Relaxed structures: Cmc21 BaZnF4(010) on P2/c ScTaO4(110)

3 cells of BaZnF4(010) on 2 of ScTaO4(110), with [10-1] along [1-10]; the film is strained by +4.3% and +0.0% in the plane and −1.7% along its normal. The learned potential PET-MAD placed the film on the substrate, for up to three pairs of terminations. DFT then relaxed up to 6 Å on each side of the interface, with the rest of the substrate held and the rest of the film rigid, and the same atoms of each slab alone.

The interface (18 Ba, 72 F, 80 O, 20 Sc, 20 Ta and 18 Zn atoms), relaxed in r2SCAN+rVV10:
228
Lattice="-0.1221 7.4342 0 -10.2169 0 0 0 0 53.76" pbc="T T F"
O -8.853 0.898 7.212
O -3.745 0.898 7.212
O -8.394 4.347 7.276
O -3.286 4.347 7.276
Sc -8.621 6.354 7.846
Sc -3.513 6.354 7.846
Ta -8.872 2.64 7.956
Ta -3.764 2.64 7.956
O -5.492 3.022 8.369
O -0.383 3.022 8.369
O -6.865 6.916 8.467
O -1.757 6.916 8.467
O -7.984 2.359 9.59
O -2.876 2.359 9.59
O -9.606 6.033 9.604
O -4.498 6.033 9.604
Sc -6.192 3.192 10.24
Sc -1.083 3.192 10.24
Ta -6.19 6.923 10.192
Ta -1.082 6.923 10.192
O -5.337 1.213 10.44
O -0.229 1.213 10.44
O -7.102 5.03 10.475
O -1.994 5.03 10.475
O -7.835 7.325 11.245
O -2.727 7.325 11.245
O -9.549 3.717 11.291
O -4.441 3.717 11.291
Sc -8.721 1.682 11.505
Sc -3.613 1.682 11.505
Ta -8.745 5.409 11.506
Ta -3.637 5.409 11.506
O -5.266 6.382 12.036
O -0.158 6.382 12.036
O -6.998 2.675 12.16
O -1.889 2.675 12.16
O -7.994 5.328 13.234
O -2.885 5.328 13.234
O -9.679 1.627 13.334
O -4.571 1.627 13.334
Ta -6.202 2.616 13.87
Ta -1.094 2.616 13.87
Sc -6.263 6.332 13.87
Sc -1.155 6.332 13.87
O -7.125 0.713 14.107
O -2.017 0.713 14.107
O -5.439 4.335 14.074
O -0.331 4.335 14.074
O -7.834 2.98 14.933
O -2.725 2.98 14.933
O -9.642 6.793 14.966
O -4.533 6.793 14.966
Ta -8.757 1.078 15.171
Ta -3.648 1.078 15.171
Sc -8.818 4.796 15.17
Sc -3.709 4.796 15.17
O -5.28 2.066 15.706
O -0.171 2.066 15.706
O -7.087 5.8 15.806
O -1.979 5.8 15.806
O -7.994 0.995 16.9
O -2.885 0.995 16.9
O -9.802 4.729 17
O -4.693 4.729 17
Sc -6.263 1.999 17.536
Sc -1.155 1.999 17.536
Ta -6.324 5.717 17.535
Ta -1.216 5.717 17.535
O -5.439 0.002 17.74
O -0.331 0.002 17.74
O -7.247 3.815 17.773
O -2.139 3.815 17.773
O -9.642 2.46 18.632
O -4.533 2.46 18.632
O -7.956 6.082 18.599
O -2.848 6.082 18.599
Sc -8.818 0.463 18.836
Sc -3.709 0.463 18.836
Ta -8.879 4.179 18.837
Ta -3.77 4.179 18.837
O -5.402 5.168 19.372
O -0.293 5.168 19.372
O -7.087 1.467 19.472
O -1.979 1.467 19.472
O -8.074 4.131 20.538
O -2.969 4.129 20.541
O -9.82 0.394 20.696
O -4.72 0.386 20.668
Ta -6.347 1.385 21.207
Ta -1.217 1.389 21.204
Sc -6.359 5.135 21.201
Sc -1.244 5.13 21.204
O -5.529 3.068 21.393
O -0.422 3.087 21.379
O -7.399 6.896 21.499
O -2.264 6.904 21.471
O -7.994 1.758 22.219
O -2.867 1.757 22.229
O -4.641 5.569 22.3
Sc -8.884 3.591 22.419
O -9.76 5.585 22.352
Sc -3.76 3.596 22.456
Ta -3.911 7.305 22.489
Ta -9.033 7.33 22.584
O -5.491 0.769 23.071
O -0.383 0.807 23.138
O -7.105 4.434 23.089
O -1.988 4.476 23.09
O -4.578 3.543 24.274
O -9.564 3.587 24.285
O -8.303 7.367 24.298
O -3.359 7.361 24.266
Ta -6.262 4.044 24.711
Ta -0.989 4.301 24.686
Sc -6.354 0.386 24.862
Sc -1.516 0.541 24.913
O -7.021 2.437 25.336
O -0.999 6.103 25.255
O -1.827 2.776 25.403
O -6.251 5.774 25.482
F -5.82 0.738 26.831
F -10.267 4.123 26.815
F -1.234 0.82 27.052
Ba -8.896 1.764 27.134
F -5.045 3.556 27.136
F -3.3 6.044 27.052
F -8.469 6.688 27.48
Ba -2.441 3.557 27.922
Ba -5.887 5.891 28.072
F -7.728 3.859 28.203
Zn -9.341 5.134 28.237
Zn -5.578 2.118 28.284
Zn -2.388 7.108 28.357
F -3.877 1.165 28.715
F -0.919 5.744 28.886
F -0.056 3.02 29.181
F -6.868 1.005 29.254
F -3.55 5.711 29.443
F -5.258 3.367 29.869
F -1.655 0.675 29.966
F -8.565 5.714 30.015
F -2.485 3.38 30.73
F -5.927 6.059 30.82
F -9.186 1.001 30.906
Zn -0.611 2.251 30.891
Zn -7.611 7.322 30.9
Zn -4.096 4.736 30.991
Ba -3.929 1.201 31.674
Ba -7.416 3.755 31.702
Ba -0.595 6.226 31.701
F -6.569 1.168 32.053
F -10.015 3.646 32.053
F -3.244 6.124 32.053
F -1.35 1.287 32.484
F -4.796 3.765 32.484
F -8.243 6.244 32.484
F -4.732 0.047 33.879
F -8.178 2.525 33.879
F -1.408 5.003 33.879
F -3.185 2.408 34.311
F -6.631 4.886 34.311
F -10.078 7.364 34.311
Ba -7.326 0.014 34.669
Ba -0.556 2.493 34.669
Ba -4.002 4.971 34.669
Zn -4.055 1.047 35.448
Zn -7.501 3.525 35.448
Zn -0.73 6.003 35.448
F -5.836 2.217 35.647
F -9.282 4.695 35.647
F -2.511 7.173 35.647
F -8.573 1.931 36.307
F -1.803 4.409 36.307
F -5.249 6.887 36.307
F -3.463 1.93 37.1
F -6.909 4.408 37.1
F -0.139 6.886 37.1
F -0.727 2.22 37.761
F -4.173 4.698 37.761
F -7.62 7.176 37.761
Zn -9.164 1.049 37.96
Zn -2.393 3.527 37.96
Zn -5.839 6.005 37.96
Ba -2.217 0.014 38.738
Ba -5.664 2.492 38.738
Ba -9.11 4.97 38.738
F -8.292 2.407 39.098
F -1.521 4.885 39.098
F -4.968 7.363 39.098
F -9.844 0.048 39.529
F -3.073 2.526 39.529
F -6.52 5.004 39.529
F -6.455 1.286 40.924
F -9.901 3.764 40.924
F -3.131 6.242 40.924
F -1.462 1.169 41.356
F -4.908 3.647 41.356
F -8.354 6.125 41.356
Ba -9.049 1.253 41.714
Ba -2.279 3.732 41.714
Ba -5.725 6.21 41.714
Zn -5.778 2.288 42.484
Zn -9.225 4.766 42.484
Zn -2.454 7.244 42.484
F -4.108 0.978 42.708
F -7.554 3.455 42.708
F -0.784 5.934 42.708
F -6.827 0.722 43.386
F -0.057 3.2 43.386
F -3.503 5.678 43.386
F -1.66 0.789 44.044
F -5.106 3.267 44.044
F -8.553 5.745 44.044
F -9.168 1.048 44.845
F -2.397 3.527 44.845
F -5.844 6.005 44.845
Zn -0.599 2.383 45.132
Zn -4.046 4.861 45.132
Zn -7.492 7.339 45.132
Ba -3.876 1.342 45.592
Ba -7.322 3.82 45.592
Ba -0.552 6.298 45.592
F -6.446 1.35 46.061
F -9.893 3.828 46.061
F -3.122 6.306 46.061
F -1.352 1.272 46.53
F -4.798 3.751 46.53
F -8.245 6.229 46.53

The strained slab of Cmc21 BaZnF4(010) alone (18 Ba, 72 F and 18 Zn atoms), relaxed in r2SCAN+rVV10:
108
Lattice="-0.1221 7.4342 0 -10.2169 0 0 0 0 33.6" pbc="T T F"
F -6.455 1.279 6.971
F -9.902 3.757 6.971
F -3.131 6.235 6.971
F -1.332 1.356 7.431
F -4.778 3.834 7.431
F -8.225 6.312 7.431
Ba -8.979 1.347 7.916
Ba -2.209 3.825 7.916
Ba -5.655 6.303 7.916
Zn -5.701 2.392 8.361
Zn -9.147 4.87 8.361
Zn -2.377 7.349 8.361
F -4.051 1.061 8.657
F -7.497 3.539 8.657
F -0.727 6.017 8.657
F -6.757 0.799 9.463
F -10.204 3.277 9.463
F -3.433 5.755 9.463
F -1.705 0.741 10.104
F -5.151 3.219 10.104
F -8.598 5.697 10.104
F -9.207 0.989 10.781
F -2.436 3.467 10.781
F -5.882 5.945 10.781
Zn -0.661 2.301 11.027
Zn -4.107 4.779 11.027
Zn -7.554 7.257 11.027
Ba -3.94 1.258 11.757
Ba -7.386 3.736 11.757
Ba -0.616 6.214 11.757
F -6.558 1.18 12.152
F -10.005 3.658 12.152
F -3.234 6.136 12.152
F -1.34 1.299 12.582
F -4.786 3.778 12.582
F -8.232 6.256 12.582
F -4.722 0.059 13.977
F -8.168 2.537 13.977
F -1.397 5.015 13.977
F -3.175 2.42 14.41
F -6.621 4.898 14.41
F -10.068 7.376 14.41
Ba -7.316 0.026 14.767
Ba -0.545 2.505 14.767
Ba -3.992 4.983 14.767
Zn -4.044 1.059 15.547
Zn -7.491 3.537 15.547
Zn -0.72 6.015 15.547
F -5.825 2.229 15.745
F -9.272 4.707 15.745
F -2.501 7.185 15.745
F -8.563 1.943 16.406
F -1.793 4.421 16.406
F -5.239 6.899 16.406
F -3.453 1.942 17.199
F -6.899 4.42 17.199
F -0.129 6.898 17.199
F -0.717 2.232 17.859
F -4.163 4.71 17.859
F -7.61 7.188 17.859
Zn -9.153 1.061 18.059
Zn -2.383 3.539 18.059
Zn -5.829 6.017 18.059
Ba -2.207 0.026 18.837
Ba -5.654 2.504 18.837
Ba -9.1 4.982 18.837
F -8.281 2.419 19.197
F -1.511 4.897 19.197
F -4.957 7.375 19.197
F -9.834 0.06 19.627
F -3.063 2.539 19.627
F -6.509 5.016 19.627
F -6.445 1.298 21.022
F -9.891 3.776 21.022
F -3.121 6.254 21.022
F -1.452 1.181 21.455
F -4.898 3.659 21.455
F -8.344 6.137 21.455
Ba -9.039 1.266 21.812
Ba -2.269 3.744 21.812
Ba -5.715 6.222 21.812
Zn -5.768 2.3 22.583
Zn -9.214 4.778 22.583
Zn -2.444 7.256 22.583
F -4.098 0.99 22.806
F -7.544 3.468 22.806
F -0.774 5.946 22.806
F -6.817 0.734 23.485
F -10.263 3.212 23.485
F -3.493 5.69 23.485
F -1.65 0.801 24.143
F -5.096 3.279 24.143
F -8.543 5.757 24.143
F -9.158 1.061 24.944
F -2.387 3.539 24.944
F -5.834 6.017 24.944
Zn -0.589 2.395 25.23
Zn -4.035 4.873 25.23
Zn -7.482 7.352 25.23
Ba -3.866 1.354 25.69
Ba -7.312 3.832 25.69
Ba -0.541 6.31 25.69
F -6.436 1.362 26.16
F -9.882 3.84 26.16
F -3.112 6.318 26.16
F -1.342 1.285 26.629
F -4.788 3.763 26.629
F -8.234 6.241 26.629
